Relaxed surfaces of Mg3HgO4 (Pmn21)

Miller indices refer to the conventional cell with roughly a = 6.8 Å, b = 5.9 Å, c = 5.4 Å. A slab's termination, or an adsorbate's site, needn't be the most stable one. Unless it was free, the lattice is the bulk crystal's, which may come from another functional.

A (212) slab (12 Hg, 36 Mg and 48 O atoms), relaxed in r2SCAN with the first 44 atoms held:
96
Lattice="8.5947 0 0 -3.3571 12.3387 0 0 0 27.9185" pbc="T T F"
Hg 5.968 0.192 11.824
Mg 7.288 3.273 11.824
Mg 0 6.411 11.796
Mg 1.3 9.439 11.815
O 4.051 6.429 12.115
O 1.229 0.605 12.261
O 5.021 9.518 12.279
Mg 2.991 1.478 12.473
O 2.665 3.42 12.477
Mg 4.297 4.503 12.485
Mg 5.597 7.644 12.463
Hg -1.687 10.729 12.475
O -0.246 4.693 12.742
O 0.724 7.879 12.871
O 6.962 1.781 13.069
O 2.169 10.69 13.075
Mg 0 0.954 13.767
Mg 1.3 3.982 13.787
Hg 2.61 7.074 13.796
Mg 3.931 10.155 13.796
O 4.051 0.972 14.087
O 6.466 7.487 14.233
O 5.021 4.061 14.251
Mg 5.597 2.187 14.435
Hg 6.908 5.272 14.447
Mg -0.366 8.36 14.445
O -0.693 10.302 14.448
Mg 0.94 11.385 14.457
O 4.992 11.575 14.714
O 0.724 2.423 14.843
O 2.169 5.233 15.047
O 3.605 8.663 15.04
Mg 5.237 7.836 15.739
Hg 2.61 1.617 15.768
Mg 3.931 4.698 15.768
Mg -2.057 10.864 15.758
O 0.694 7.854 16.059
O 6.466 2.031 16.205
O 1.664 10.943 16.223
Mg -0.366 2.903 16.416
O -0.693 4.845 16.42
Mg 0.94 5.928 16.429
Mg 2.24 9.069 16.407
Hg 3.551 12.154 16.419
O -0.097 1.244 7.836
Mg 1.74 1.744 8.009
O -0.821 4.829 8.172
Hg 1.167 9.587 8.33
O -0.058 8 8.38
Mg 6.722 0.335 8.521
Mg 7.599 2.88 8.471
O 1.79 11.466 8.526
O 5.911 2.052 8.613
Mg 0.409 6.195 8.608
Hg -2.366 10.982 8.614
O 2.895 3.1 8.719
O 5.516 9.182 9.147
O 2.052 0.283 9.204
Mg 4.533 2.591 9.731
Hg 6.428 5.241 9.74
Mg -1.305 8.591 9.826
Mg 0.36 11.879 9.858
O 4.21 11.887 10.224
O -0.214 2.691 10.349
O 1.289 6.05 10.318
Hg 1.754 3.785 10.425
Mg 0.428 0.847 10.466
O 2.615 8.883 10.517
Mg 4.217 9.927 10.494
Mg 2.853 7.049 10.74
O -0.249 10.132 10.747
O 4.133 1.061 10.973
O 5.478 3.867 11.087
O -1.673 7.119 11.063
O 5.087 6.095 16.527
O 5.945 9.268 16.939
O 3.578 3.164 17.031
O -1.079 12.009 17.084
Mg 6.449 5.24 17.557
Hg -0.753 9.048 17.739
Mg 0.725 11.638 17.809
Mg 5.233 2.451 17.888
O 0.672 2.381 17.991
O 3.287 8.377 18.011
Mg 0.931 0.545 18.108
Mg 2.055 3.637 18.137
O 1.724 5.5 18.205
O 4.723 11.723 18.335
Hg 3.811 6.006 18.472
Mg 4.638 9.746 18.482
O 5.174 0.644 18.702
O 5.427 4.279 18.801
O 0.692 9.915 18.876
Mg 2.223 8.988 19.488
Mg 3.189 11.937 19.531
O 3.514 10.171 20.142

A (321) slab (14 Hg, 42 Mg and 56 O atoms), relaxed in r2SCAN with the first 51 atoms held:
112
Lattice="10.3699 0 0 -2.3184 11.9876 0 0 0 28.1456" pbc="T T F"
O 7.37 5.868 11.514
O 4.338 6.854 11.505
Hg -1.47 9.293 11.635
Mg 5.879 10.63 11.791
O 4.374 3.719 11.996
Mg 6.192 7.36 12.045
O 1.736 1.97 12.103
O 1.537 5.182 12.186
Hg 3.164 8.71 12.206
O 9.276 3.42 12.288
Mg 3.458 5.393 12.505
Mg 0.452 6.772 12.62
O 7.331 11.754 12.575
O 6.272 1.284 12.774
Mg 0.786 3.506 12.898
Mg 8.155 4.877 13.011
O 4.588 10.144 13.196
O 1.556 11.129 13.187
Hg 8.436 1.581 13.317
Mg 5.415 2.918 13.474
O 1.591 7.995 13.678
Mg 3.41 11.636 13.727
O -1.047 6.246 13.785
Hg 2.699 0.998 13.889
O -1.246 9.457 13.868
O 6.494 7.696 13.97
Mg 0.675 9.669 14.187
O 6.867 4.042 14.257
Mg 8.04 11.048 14.303
O 3.49 5.559 14.457
Mg 8.373 7.782 14.58
Mg 5.372 9.153 14.693
O 4.123 2.432 14.878
O 1.092 3.417 14.869
Hg 5.653 5.857 14.999
Mg 2.633 7.194 15.156
O 1.127 0.283 15.36
Mg 2.946 3.924 15.409
O 6.541 10.521 15.467
O 8.66 1.746 15.55
Hg -0.083 5.273 15.571
O 3.712 11.972 15.652
Mg 0.211 1.957 15.869
O 4.085 8.318 15.939
Mg 7.576 3.336 15.985
O 0.707 9.835 16.139
Mg 7.909 0.07 16.262
Mg 4.908 1.441 16.375
O 1.341 6.708 16.561
O 8.679 7.693 16.551
Hg 2.871 10.133 16.681
Hg -1.245 8.049 7.822
O 0.303 9.34 8.064
O 7.695 10.239 8.293
O 7.539 7.109 8.619
O 4.728 8.679 8.818
Mg -0.877 10.716 8.777
Hg 9.026 0.021 9.032
O 2.28 6.799 9.086
Mg 6.6 8.808 9.083
Hg 0.917 5.389 9.424
Mg 3.782 10.166 9.417
O 9.445 4.67 9.501
Mg 4.03 7.141 9.607
Mg 1.121 8.33 9.573
O -0.16 1.543 9.84
O 7.203 2.498 9.934
Mg 8.59 6.312 10.089
Mg 9.064 3 10.326
O 4.872 11.446 10.301
O 2.207 9.703 10.407
O 4.314 0.893 10.467
O -0.583 11.148 10.619
Hg 6.247 4.156 10.713
Mg 6.203 1.081 10.783
O -0.269 7.515 10.825
Mg 3.341 2.35 11.133
O 6.726 8.986 11.084
Mg 1.288 11.255 11.198
Mg 0.595 0.597 11.339
Mg -0.186 11.417 16.788
O 8.701 4.563 16.983
O 6.047 2.836 17.09
Mg 0.196 8.259 17.149
O 5.798 5.995 17.227
Hg 7.498 9.487 17.188
O 3.684 0.414 17.454
Mg 7.743 6.165 17.536
O 3.086 4.029 17.556
Mg 5.046 4.278 17.714
Mg 4.765 7.568 17.728
O 0.235 2.28 17.911
O -1.577 11.019 18.145
Mg 2.117 5.729 18.159
O 5.927 11.96 18.186
Mg -0.523 4.009 18.413
Mg 10.001 0.55 18.453
Hg 2.493 2.052 18.715
O 3.282 7.093 18.844
O 5.92 8.796 18.83
O 0.742 9.319 18.871
Mg 5.103 10.525 19.016
Mg 1.665 11.424 19.102
O 0.557 5.338 19.292
O 3.268 10.387 19.327
O 7.78 6.192 19.434
Mg 2.438 8.651 19.418
Mg -0.725 10.293 19.745
O 2.446 0.204 20.016
Hg -0.459 6.985 20.025
Mg 7.205 7.892 19.951
O -1.552 8.727 20.597

A (112) slab (10 Hg, 30 Mg and 40 O atoms), relaxed in r2SCAN with the first 30 atoms held:
80
Lattice="8.8702 0 0 -1.2797 10.2906 0 0 0 25.4637" pbc="T T F"
Mg 4.459 4.398 10.642
O 3.863 0.382 10.803
Mg 1.269 9.207 10.853
O 0.474 5.218 10.983
Mg 1.259 3.421 11.245
O -0.496 10.037 11.182
O 6.265 4.591 11.376
Hg 6.964 8.278 11.431
O 3.192 3.353 11.742
Hg 6.959 2.497 11.82
O 4.867 8.988 11.833
Mg 3.794 7.344 11.993
O 1.861 7.818 12.158
Mg 3.785 1.559 12.385
O 0.186 2.531 12.636
Mg 0.594 6.363 12.588
Mg 0.664 0.655 12.932
Mg 6.343 5.464 13.144
O 7.659 6.929 13.094
O 5.549 1.474 13.274
O 4.579 6.294 13.473
Mg 5.054 9.969 13.536
O 2.469 0.847 13.667
Hg 3.169 4.534 13.722
O 6.987 9.901 14.032
O 1.072 5.245 14.124
Hg 1.884 9.044 14.111
Mg -0.001 3.601 14.284
O 6.936 4.074 14.449
Mg 7.58 8.106 14.676
O 4.542 0.348 7.347
Hg 6.64 0.081 7.534
O 3.926 6.833 7.49
O 1.792 4.794 7.618
Mg 3.655 4.961 7.576
Mg 2.992 8.596 7.932
O 7.367 10.064 8.011
Mg 0.566 3.561 8.214
Mg -0.69 8.378 8.503
O 7.673 4.013 8.585
Hg 3.255 1.51 8.777
Mg 6.259 2.826 8.762
O 4.538 3.649 8.772
Mg 5.083 7.128 9.043
O 1.207 8.423 8.957
O 4.51 8.912 9.079
Hg 1.842 6.208 9.369
O 7.062 7.079 9.416
O 1.274 2.293 9.51
Mg -0.02 0.818 9.686
O 6.914 1.347 9.895
Mg 7.6 5.281 10.046
O 3.939 6.231 10.417
Mg 4.386 10.182 10.423
Mg 5.71 2.674 14.836
O 3.992 9.031 14.941
Mg 4.594 7.193 15.137
Mg 2.575 1.776 15.395
O 3.901 3.213 15.381
O 0.76 2.459 15.73
O 0.474 8.119 15.673
Mg 1.036 6.245 15.81
Hg 8.067 0.897 16.076
O 6.269 7.454 16.07
O 3.01 6.251 16.307
O 5.995 1.542 16.458
Mg 3.847 10.129 16.519
O 3.339 0.532 16.797
Mg 3.665 4.526 16.862
Mg 0.591 9.594 16.946
O 0.205 5.126 17.153
Hg 7.102 4.728 17.259
Mg 0.995 3.389 17.413
Mg 4.421 2.279 17.558
Mg 6.395 8.626 17.566
Hg 3.591 7.559 17.731
O -1.109 9.904 17.661
O 5.292 4.149 17.775
O 2.753 3.225 17.933
O 4.605 9.194 18.2

A (012) slab (10 Hg, 30 Mg and 40 O atoms), relaxed in r2SCAN with the first 30 atoms held:
80
Lattice="6.7094 0 0 0 12.7872 0 0 0 26.5065" pbc="T T F"
Mg 1.669 11.023 11.233
Mg 5.04 11.023 11.233
O 0 12.115 11.155
O 3.355 12.002 11.567
O 1.845 4.857 11.923
O 4.864 4.857 11.923
Mg 1.685 2.897 12.035
Mg 5.024 2.897 12.035
Mg 0 8.443 12.422
Hg 3.355 8.397 12.457
O 1.509 9.669 12.655
O 5.2 9.669 12.655
O 3.355 2.131 12.817
O 0 2.518 12.997
Mg 3.355 0.208 13.274
Hg 0 0.265 13.262
O 0 6.85 13.592
Mg 1.669 5.757 13.67
Mg 5.04 5.757 13.67
O 3.355 6.737 14.004
O 1.845 12.379 14.36
O 4.864 12.379 14.36
Mg 1.685 10.419 14.472
Mg 5.024 10.419 14.472
Hg 3.355 3.131 14.895
Mg 0 3.177 14.859
O 1.509 4.404 15.092
O 5.2 4.404 15.092
O 3.355 9.653 15.254
O 0 10.04 15.435
Mg 1.567 0.239 7.311
Hg 3.352 6.968 7.561
Mg 6.698 6.127 7.745
O 1.429 7.29 7.809
O 5.274 7.314 7.794
O 3.261 12.636 7.896
O 6.651 0.543 8.087
Hg 6.63 10.999 8.277
O 6.698 4.374 8.418
Mg 3.369 10.911 8.654
Mg 5.035 3.594 8.976
Mg 1.648 3.68 9.075
O 3.361 4.512 9.078
O 1.831 10.137 9.456
O 4.9 10.131 9.454
Mg 1.655 8.216 9.589
Mg 5.056 8.203 9.591
Hg 3.384 0.864 9.989
Mg 6.685 0.949 10.001
O 1.514 2.163 10.211
O 5.181 2.174 10.23
O 3.357 7.422 10.292
O 0.001 7.776 10.528
Mg 3.365 5.518 10.812
Hg 6.703 5.645 11.082
Mg 3.341 7.792 15.697
Hg 6.64 7.8 15.799
O 0.062 1.543 15.98
Mg 1.718 0.52 16.078
Mg 5.089 0.551 16.092
O 3.394 1.446 16.352
O 1.844 7.146 16.751
O 4.788 7.079 16.79
Mg 1.707 5.207 16.897
Mg 4.917 5.108 16.967
Mg 6.703 10.649 17.296
O 1.393 11.974 17.514
O 3.263 4.266 17.607
O 5.355 12.031 17.573
O 6.652 5.092 17.872
Hg 3.379 11.159 17.879
Mg 3.454 2.37 18.135
Mg 1.692 8.297 18.31
Mg 4.975 8.258 18.332
Mg 0.08 0.541 18.357
O 6.68 9.05 18.371
O 5.361 1.894 18.639
Hg 0.492 3.308 18.592
O 3.34 9.092 18.744
O 1.642 1.681 18.886
